Relaxed structures: P-62m Pd2Si(10-10) on Pm-3m TbZn(110)

3 cells of Pd2Si(10-10) on 4 of TbZn(110), with [0001] along [001]; the film is strained by +3.4% and +1.6% in the plane and −3.1% along its normal. The learned potential PET-MAD placed the film on the substrate, for up to three pairs of terminations. DFT then relaxed up to 6 Å on each side of the interface, with the rest of the substrate held and the rest of the film rigid, and the same atoms of each slab alone.

The interface (54 Pd, 27 Si, 20 Tb and 20 Zn atoms), relaxed in r2SCAN+rVV10:
121
Lattice="3.5462 0 0 0 20.0605 0 0 0 40.32" pbc="T T F"
Tb 3.544 5.01 6.803
Tb 3.544 10.025 6.803
Tb 3.544 15.04 6.803
Tb 3.544 20.055 6.803
Zn 1.771 2.501 6.867
Zn 1.771 7.516 6.867
Zn 1.771 12.532 6.867
Zn 1.771 17.547 6.867
Zn 1.777 0 9.252
Tb 0.002 2.504 9.31
Zn 1.777 5.015 9.252
Tb 0.002 7.519 9.31
Zn 1.777 10.03 9.252
Tb 0.002 12.535 9.31
Zn 1.777 15.045 9.252
Tb 0.002 17.55 9.31
Tb 0 0 11.804
Zn 1.773 2.508 11.804
Tb 0 5.015 11.804
Zn 1.773 7.523 11.804
Tb 0 10.03 11.804
Zn 1.773 12.538 11.804
Tb 0 15.045 11.804
Zn 1.773 17.553 11.804
Tb 0 7.611 14.123
Zn 1.773 15.073 14.235
Zn 1.773 0.038 14.292
Tb 3.546 12.5 14.252
Tb 3.546 17.569 14.309
Tb 0 2.582 14.389
Zn 1.773 5.102 14.353
Zn 1.773 10.038 14.666
Zn 1.772 7.836 16.329
Zn 1.772 12.421 16.684
Tb 3.545 14.883 16.725
Zn 1.772 17.375 16.822
Tb 3.545 5.419 16.868
Tb 3.545 19.989 16.902
Zn 1.772 2.74 16.985
Tb 3.545 10.034 17.278
Pd 1.771 7.208 18.711
Pd 1.772 14.349 18.818
Pd 3.545 16.919 18.837
Pd 1.772 0.948 18.887
Pd 3.545 3.171 19.009
Si 1.772 18.58 19.045
Si 1.772 4.826 19.127
Si 1.771 11.927 19.116
Pd 3.544 9.128 19.845
Pd 3.544 5.983 20.57
Pd 3.545 12.903 20.576
Pd 3.545 19.521 20.581
Si 1.771 8.067 20.988
Si 1.768 1.46 21.121
Si 1.77 14.909 21.061
Pd 1.771 10.697 21.221
Pd 1.771 17.279 21.178
Pd 1.771 3.82 21.303
Si 3.544 4.755 22.739
Si 3.544 11.459 22.725
Pd 3.544 15.537 22.726
Si 3.544 18.117 22.695
Pd 3.543 2.111 22.82
Pd 1.771 6.506 22.755
Pd 3.544 8.812 22.786
Pd 1.771 13.217 22.768
Pd 1.771 19.851 22.783
Pd 1.772 3.861 24.171
Pd 1.772 10.548 24.171
Pd 1.772 17.235 24.171
Si 1.767 1.437 24.53
Si 1.767 8.124 24.53
Si 1.767 14.811 24.53
Pd 3.545 6.008 24.907
Pd 3.545 12.695 24.907
Pd 3.545 19.382 24.907
Pd 3.545 2.666 25.998
Pd 3.545 9.353 25.998
Pd 3.545 16.04 25.998
Si 1.768 4.779 26.374
Si 1.768 11.466 26.374
Si 1.768 18.153 26.374
Pd 1.773 0.52 26.733
Pd 1.773 7.207 26.733
Pd 1.773 13.894 26.733
Si 0 1.415 28.165
Pd 1.772 3.171 28.165
Pd 3.544 5.433 28.163
Si 0 8.102 28.165
Pd 1.772 9.858 28.165
Pd 3.544 12.12 28.163
Si 0 14.789 28.165
Pd 1.772 16.544 28.165
Pd 3.544 18.807 28.163
Pd 1.771 0.524 29.603
Pd 1.771 7.21 29.603
Pd 1.771 13.897 29.603
Si 1.77 4.739 29.941
Si 1.77 11.426 29.941
Si 1.77 18.113 29.941
Pd 3.544 2.688 30.299
Pd 3.544 9.375 30.299
Pd 3.544 16.062 30.299
Pd 3.544 5.856 31.3
Pd 3.544 12.543 31.3
Pd 3.544 19.23 31.3
Si 1.77 1.352 31.813
Si 1.77 8.039 31.813
Si 1.77 14.726 31.813
Pd 1.772 3.802 32.197
Pd 1.772 10.489 32.197
Pd 1.772 17.176 32.197
Pd 3.542 1.961 33.26
Pd 3.542 8.647 33.26
Pd 3.542 15.334 33.26
Si 3.546 4.694 33.516
Pd 1.771 6.332 33.514
Si 3.546 11.381 33.516
Pd 1.771 13.018 33.514
Si 3.546 18.068 33.516
Pd 1.771 19.705 33.514

The strained slab of P-62m Pd2Si(10-10) alone (54 Pd and 27 Si atoms), relaxed in r2SCAN+rVV10:
81
Lattice="3.5462 0 0 0 20.0605 0 0 0 28" pbc="T T F"
Pd 1.764 0.725 6.643
Pd 1.77 7.04 6.652
Pd 1.77 14.457 6.718
Si 1.768 4.716 7.003
Si 1.771 18.422 6.982
Si 1.77 12.112 7.065
Pd 3.544 16.799 7.06
Pd 3.537 3.011 7.195
Pd 3.543 9.091 7.571
Pd 3.543 5.86 8.403
Pd 3.54 19.495 8.424
Pd 3.543 12.999 8.486
Si 1.805 1.473 8.79
Si 1.77 8.118 8.756
Si 1.77 14.938 8.912
Pd 1.77 10.737 9.014
Pd 1.769 3.815 9.232
Pd 1.769 17.301 9.173
Pd 3.544 2.116 10.645
Si 3.543 4.802 10.606
Pd 1.77 6.585 10.575
Pd 3.543 8.873 10.588
Si 3.543 11.485 10.559
Pd 1.77 13.247 10.629
Pd 3.542 15.547 10.641
Si 3.543 18.209 10.593
Pd 1.77 19.941 10.594
Pd 1.771 3.914 12.022
Pd 1.771 10.6 12.022
Pd 1.771 17.287 12.022
Si 1.767 1.49 12.381
Si 1.767 8.177 12.381
Si 1.767 14.863 12.381
Pd 3.544 6.061 12.757
Pd 3.544 12.748 12.757
Pd 3.544 19.435 12.757
Pd 3.545 2.719 13.849
Pd 3.545 9.406 13.849
Pd 3.545 16.093 13.849
Si 1.767 4.832 14.225
Si 1.767 11.519 14.225
Si 1.767 18.206 14.225
Pd 1.773 0.573 14.583
Pd 1.773 7.26 14.583
Pd 1.773 13.947 14.583
Si 3.545 1.468 16.015
Pd 1.772 3.224 16.016
Pd 3.544 5.486 16.014
Si 3.545 8.155 16.015
Pd 1.772 9.91 16.016
Pd 3.544 12.173 16.014
Si 3.545 14.842 16.015
Pd 1.772 16.597 16.016
Pd 3.544 18.86 16.014
Pd 1.77 0.576 17.454
Pd 1.77 7.263 17.454
Pd 1.77 13.95 17.454
Si 1.769 4.792 17.791
Si 1.769 11.479 17.791
Si 1.769 18.166 17.791
Pd 3.544 2.741 18.15
Pd 3.544 9.427 18.15
Pd 3.544 16.114 18.15
Pd 3.544 5.909 19.151
Pd 3.544 12.595 19.151
Pd 3.544 19.282 19.151
Si 1.769 1.405 19.664
Si 1.769 8.092 19.664
Si 1.769 14.779 19.664
Pd 1.771 3.855 20.048
Pd 1.771 10.542 20.048
Pd 1.771 17.229 20.048
Pd 3.541 2.013 21.111
Pd 3.541 8.7 21.111
Pd 3.541 15.387 21.111
Si 3.545 4.747 21.367
Pd 1.77 6.384 21.364
Si 3.545 11.434 21.367
Pd 1.77 13.071 21.364
Si 3.545 18.121 21.367
Pd 1.77 19.758 21.364

The interface (54 Pd, 27 Si, 20 Tb and 20 Zn atoms), relaxed in r2SCAN+rVV10:
121
Lattice="3.5462 0 0 0 20.0605 0 0 0 40.32" pbc="T T F"
Tb 3.544 5.01 6.821
Tb 3.544 10.025 6.821
Tb 3.544 15.04 6.821
Tb 3.544 20.055 6.821
Zn 1.771 2.501 6.885
Zn 1.771 7.516 6.885
Zn 1.771 12.532 6.885
Zn 1.771 17.547 6.885
Zn 1.777 0 9.27
Tb 0.002 2.504 9.328
Zn 1.777 5.015 9.27
Tb 0.002 7.519 9.328
Zn 1.777 10.03 9.27
Tb 0.002 12.535 9.328
Zn 1.777 15.045 9.27
Tb 0.002 17.55 9.328
Tb 0 0 11.822
Zn 1.773 2.508 11.822
Tb 0 5.015 11.822
Zn 1.773 7.523 11.822
Tb 0 10.03 11.822
Zn 1.773 12.538 11.822
Tb 0 15.045 11.822
Zn 1.773 17.553 11.822
Tb 0.001 12.551 14.216
Tb 0.001 7.548 14.258
Zn 1.774 15.118 14.293
Tb 0.001 17.574 14.297
Tb 0.001 2.529 14.373
Zn 1.774 10.017 14.359
Zn 1.774 0.041 14.46
Zn 1.774 5.043 14.464
Zn 1.774 7.642 16.584
Zn 1.774 12.481 16.684
Tb 0 14.732 16.716
Zn 1.774 17.254 16.684
Zn 1.774 2.458 16.822
Tb 0 10.21 16.902
Tb 0.001 5.21 16.962
Tb 0.001 19.865 17.042
Pd 0.001 8.083 18.333
Pd 0.001 2.462 18.723
Pd 0.001 16.506 18.696
Si 1.774 4.074 19.041
Si 1.774 11.435 18.987
Pd 1.774 13.839 19.096
Si 1.774 18.044 19.072
Pd 1.774 0.307 19.303
Pd 1.774 6.383 19.307
Pd 1.774 9.438 20.421
Pd 0.001 11.851 20.567
Si 0.001 7.64 20.681
Si 0.001 14.481 20.68
Si 0.001 1.034 20.83
Pd 1.774 16.192 20.811
Pd 0.001 18.507 20.829
Pd 1.774 2.718 20.958
Pd 0.001 4.974 20.963
Pd 1.774 13.438 22.083
Pd 1.774 0.097 22.191
Pd 1.774 6.915 22.159
Si 1.774 10.993 22.443
Si 1.774 4.451 22.599
Si 1.774 17.759 22.582
Pd 0.002 9.141 22.691
Pd 0 15.472 22.97
Pd 0 2.103 23.072
Pd 0.001 5.582 23.993
Pd 0.001 12.268 23.993
Pd 0.001 18.955 23.993
Si 1.77 1.008 24.37
Si 1.77 7.695 24.37
Si 1.77 14.382 24.37
Pd 1.776 3.436 24.728
Pd 1.776 10.123 24.728
Pd 1.776 16.809 24.728
Pd 0.001 1.662 26.159
Si 0.002 4.33 26.16
Pd 1.775 6.086 26.16
Pd 0.001 8.349 26.159
Si 0.002 11.017 26.16
Pd 1.775 12.773 26.16
Pd 0.001 15.036 26.159
Si 0.002 17.704 26.16
Pd 1.775 19.46 26.16
Pd 1.774 3.433 27.591
Pd 1.774 10.12 27.591
Pd 1.774 16.806 27.591
Si 1.77 1.009 27.95
Si 1.77 7.696 27.95
Si 1.77 14.383 27.95
Pd 0.001 5.58 28.327
Pd 0.001 12.267 28.327
Pd 0.001 18.954 28.327
Pd 0 2.149 29.324
Pd 0 8.836 29.324
Pd 0 15.522 29.324
Si 1.774 4.405 29.753
Si 1.774 11.092 29.753
Si 1.774 17.779 29.753
Pd 1.773 0.112 30.154
Pd 1.773 6.799 30.154
Pd 1.773 13.486 30.154
Pd 1.774 2.725 31.417
Pd 1.774 9.412 31.417
Pd 1.774 16.099 31.417
Pd 3.545 5.102 31.559
Pd 3.545 11.789 31.559
Pd 3.545 18.476 31.559
Si 0 1.019 31.654
Si 0 7.706 31.654
Si 0 14.393 31.654
Pd 1.772 0.16 33.039
Pd 1.772 6.847 33.039
Pd 1.772 13.534 33.039
Si 1.772 4.407 33.23
Si 1.772 11.093 33.23
Si 1.772 17.78 33.23
Pd 3.544 2.808 33.488
Pd 3.544 9.495 33.488
Pd 3.544 16.182 33.488

The strained slab of P-62m Pd2Si(10-10) alone (54 Pd and 27 Si atoms), relaxed in r2SCAN+rVV10:
81
Lattice="3.5462 0 0 0 20.0605 0 0 0 28" pbc="T T F"
Pd 0.001 2.813 6.659
Pd 0.001 9.499 6.661
Pd 0.001 16.185 6.662
Si 1.775 4.407 6.925
Si 1.774 11.093 6.926
Si 1.775 17.78 6.927
Pd 1.775 0.138 7.129
Pd 1.775 6.826 7.128
Pd 1.774 13.512 7.129
Si 0.001 1.033 8.495
Si 0.001 7.719 8.496
Si 0.001 14.406 8.497
Pd 0.001 5.076 8.604
Pd 0.001 11.762 8.605
Pd 0.001 18.45 8.606
Pd 1.775 2.74 8.736
Pd 1.775 9.426 8.738
Pd 1.775 16.114 8.739
Pd 1.775 0.095 9.987
Pd 1.775 6.78 9.986
Pd 1.775 13.467 9.986
Si 1.775 4.396 10.417
Si 1.775 11.083 10.418
Si 1.775 17.771 10.418
Pd 0.001 2.101 10.837
Pd 0.001 8.785 10.839
Pd 0.001 15.471 10.839
Pd 0.002 5.569 11.835
Pd 0.002 12.255 11.835
Pd 0.002 18.942 11.835
Si 1.771 0.995 12.211
Si 1.771 7.682 12.211
Si 1.771 14.368 12.211
Pd 1.777 3.423 12.569
Pd 1.777 10.109 12.569
Pd 1.777 16.796 12.569
Pd 0.002 1.649 14
Si 0.003 4.317 14.002
Pd 1.776 6.073 14.002
Pd 0.002 8.335 14
Si 0.003 11.004 14.002
Pd 1.776 12.76 14.002
Pd 0.002 15.022 14
Si 0.003 17.691 14.002
Pd 1.776 19.447 14.002
Pd 1.775 3.42 15.433
Pd 1.775 10.106 15.433
Pd 1.775 16.793 15.433
Si 1.771 0.996 15.792
Si 1.771 7.683 15.792
Si 1.771 14.369 15.792
Pd 0.002 5.567 16.169
Pd 0.002 12.254 16.169
Pd 0.002 18.941 16.169
Pd 0.001 2.136 17.166
Pd 0.001 8.822 17.166
Pd 0.001 15.509 17.166
Si 1.775 4.392 17.594
Si 1.775 11.079 17.594
Si 1.775 17.766 17.594
Pd 1.774 0.099 17.996
Pd 1.774 6.786 17.996
Pd 1.774 13.473 17.996
Pd 1.775 2.712 19.259
Pd 1.775 9.399 19.259
Pd 1.775 16.085 19.259
Pd 0 5.089 19.401
Pd 0 11.776 19.401
Pd 0 18.463 19.401
Si 0.001 1.006 19.495
Si 0.001 7.693 19.495
Si 0.001 14.38 19.495
Pd 1.773 0.147 20.881
Pd 1.773 6.834 20.881
Pd 1.773 13.521 20.881
Si 1.773 4.394 21.072
Si 1.773 11.08 21.072
Si 1.773 17.767 21.072
Pd 3.545 2.795 21.33
Pd 3.545 9.482 21.33
Pd 3.545 16.169 21.33

The interface (54 Pd, 27 Si, 20 Tb and 20 Zn atoms), relaxed in r2SCAN+rVV10:
121
Lattice="3.5462 0 0 0 20.0605 0 0 0 40.32" pbc="T T F"
Tb 3.544 5.01 6.691
Tb 3.544 10.025 6.691
Tb 3.544 15.04 6.691
Tb 3.544 20.055 6.691
Zn 1.771 2.501 6.754
Zn 1.771 7.516 6.754
Zn 1.771 12.532 6.754
Zn 1.771 17.547 6.754
Zn 1.777 0 9.14
Zn 1.777 5.015 9.14
Zn 1.777 10.03 9.14
Zn 1.777 15.045 9.14
Tb 0.002 2.504 9.198
Tb 0.002 7.519 9.198
Tb 0.002 12.535 9.198
Tb 0.002 17.55 9.198
Tb 0 0 11.691
Zn 1.773 2.508 11.691
Tb 0 5.015 11.691
Zn 1.773 7.523 11.691
Tb 0 10.03 11.691
Zn 1.773 12.538 11.691
Tb 0 15.045 11.691
Zn 1.773 17.553 11.691
Tb 0.001 7.523 14.095
Tb 0.001 12.508 14.099
Tb 0.002 2.498 14.19
Zn 1.775 4.958 14.168
Zn 1.774 10.035 14.247
Zn 1.775 15.054 14.176
Tb 0.002 17.549 14.258
Zn 1.775 20.048 14.319
Zn 1.775 7.661 16.54
Zn 1.775 12.423 16.457
Zn 1.776 2.736 16.617
Tb 0.002 5.289 16.646
Tb 0.002 14.803 16.637
Tb 0.001 10.071 16.754
Zn 1.776 17.527 16.799
Tb 0.003 0.082 16.913
Pd 0.003 3.364 18.631
Pd 0.003 17.163 18.673
Si 1.776 15.457 18.82
Si 1.776 1.695 18.879
Si 1.777 8.498 18.887
Pd 1.776 5.794 18.964
Pd 1.777 12.713 19.028
Pd 1.776 19.285 19.139
Pd 0.004 10.294 19.378
Pd 0.004 7.546 20.186
Pd 0.003 14.602 20.221
Pd 0.003 0.999 20.367
Si 0.003 5.072 20.539
Si 0.003 12.25 20.658
Si 0.003 18.589 20.698
Pd 1.777 3.217 20.883
Pd 1.777 16.702 20.949
Pd 1.777 9.421 21.324
Pd 1.777 6.346 22.037
Pd 1.777 13.303 22.093
Pd 1.777 19.784 22.117
Si 0.002 1.907 22.532
Si 0.004 8.474 22.528
Si 0.003 15.293 22.513
Pd 0.004 4.284 22.832
Pd 0.004 11.082 22.755
Pd 0.004 17.668 22.888
Pd 0.004 0.262 24.276
Pd 1.776 2.524 24.275
Si 1.778 5.193 24.276
Pd 0.004 6.949 24.276
Pd 1.776 9.211 24.275
Si 1.778 11.88 24.276
Pd 0.004 13.635 24.276
Pd 1.776 15.898 24.275
Si 1.778 18.567 24.276
Pd 0.003 4.295 25.707
Pd 0.003 10.982 25.707
Pd 0.003 17.669 25.707
Si 3.545 1.871 26.067
Si 3.545 8.558 26.067
Si 3.545 15.245 26.067
Pd 1.776 6.443 26.443
Pd 1.776 13.129 26.443
Pd 1.776 19.816 26.443
Pd 1.776 3.101 27.535
Pd 1.776 9.788 27.535
Pd 1.776 16.474 27.535
Si 3.546 5.214 27.911
Si 3.546 11.901 27.911
Si 3.546 18.587 27.911
Pd 0.005 0.955 28.269
Pd 0.005 7.642 28.269
Pd 0.005 14.328 28.269
Pd 1.776 5.846 29.642
Pd 1.776 12.533 29.642
Pd 1.776 19.219 29.642
Si 1.778 1.864 29.669
Pd 0.004 3.625 29.74
Si 1.778 8.55 29.669
Pd 0.004 10.312 29.74
Si 1.778 15.237 29.669
Pd 0.004 16.998 29.74
Pd 0.003 0.899 31.052
Pd 0.003 7.586 31.052
Pd 0.003 14.273 31.052
Si 0.003 5.198 31.566
Si 0.003 11.885 31.566
Si 0.003 18.572 31.566
Pd 1.773 2.955 31.899
Pd 1.773 9.642 31.899
Pd 1.773 16.329 31.899
Pd 1.778 6.452 32.884
Pd 1.778 13.139 32.884
Pd 1.778 19.826 32.884
Si 3.544 1.817 33.237
Si 3.544 8.503 33.237
Si 3.544 15.19 33.237
Pd 0 4.202 33.63
Pd 0 10.889 33.63
Pd 0 17.576 33.63

The strained slab of P-62m Pd2Si(10-10) alone (54 Pd and 27 Si atoms), relaxed in r2SCAN+rVV10:
81
Lattice="3.5462 0 0 0 20.0605 0 0 0 28" pbc="T T F"
Pd 0.005 3.418 6.628
Pd 0.005 10.098 6.616
Pd 0.005 16.785 6.625
Si 1.778 1.752 6.68
Si 1.778 8.434 6.676
Si 1.778 15.12 6.68
Pd 1.777 5.788 6.89
Pd 1.778 12.464 6.892
Pd 1.778 19.153 6.891
Pd 0.005 0.904 7.982
Pd 0.004 7.596 7.989
Pd 0.005 14.274 7.984
Si 0.004 5.131 8.328
Si 0.005 11.807 8.326
Si 0.005 18.5 8.326
Pd 1.778 2.921 8.866
Pd 1.778 9.624 8.852
Pd 1.778 16.296 8.863
Pd 1.778 6.414 9.844
Pd 1.778 13.1 9.845
Pd 1.778 19.79 9.845
Si 0.004 1.833 10.231
Si 0.004 8.525 10.232
Si 0.004 15.207 10.231
Pd 0.005 4.295 10.553
Pd 0.005 10.98 10.555
Pd 0.005 17.668 10.552
Pd 0.005 0.25 12.001
Pd 1.778 2.513 11.999
Si 1.779 5.181 12
Pd 0.005 6.937 12.001
Pd 1.778 9.2 11.999
Si 1.779 11.868 12
Pd 0.005 13.624 12.001
Pd 1.778 15.886 11.999
Si 1.779 18.555 12
Pd 0.005 4.284 13.432
Pd 0.005 10.97 13.432
Pd 0.005 17.657 13.432
Si 0.001 1.86 13.791
Si 0.001 8.547 13.791
Si 0.001 15.234 13.791
Pd 1.778 6.431 14.167
Pd 1.778 13.118 14.167
Pd 1.778 19.805 14.167
Pd 1.778 3.089 15.259
Pd 1.778 9.776 15.259
Pd 1.778 16.463 15.259
Si 0.001 5.202 15.635
Si 0.001 11.889 15.635
Si 0.001 18.576 15.635
Pd 0.006 0.943 15.993
Pd 0.006 7.63 15.993
Pd 0.006 14.317 15.993
Si 1.779 1.852 17.393
Pd 1.777 5.834 17.366
Si 1.779 8.539 17.393
Pd 1.777 12.521 17.366
Si 1.779 15.226 17.393
Pd 1.777 19.208 17.366
Pd 0.005 3.613 17.465
Pd 0.005 10.3 17.465
Pd 0.005 16.987 17.465
Pd 0.004 0.887 18.777
Pd 0.004 7.574 18.777
Pd 0.004 14.261 18.777
Si 0.005 5.187 19.291
Si 0.005 11.873 19.291
Si 0.005 18.56 19.291
Pd 1.775 2.944 19.624
Pd 1.775 9.63 19.624
Pd 1.775 16.317 19.624
Pd 1.78 6.44 20.608
Pd 1.78 13.127 20.608
Pd 1.78 19.814 20.608
Si 3.546 1.805 20.962
Si 3.546 8.492 20.962
Si 3.546 15.179 20.962
Pd 0.002 4.191 21.355
Pd 0.002 10.877 21.355
Pd 0.002 17.564 21.355
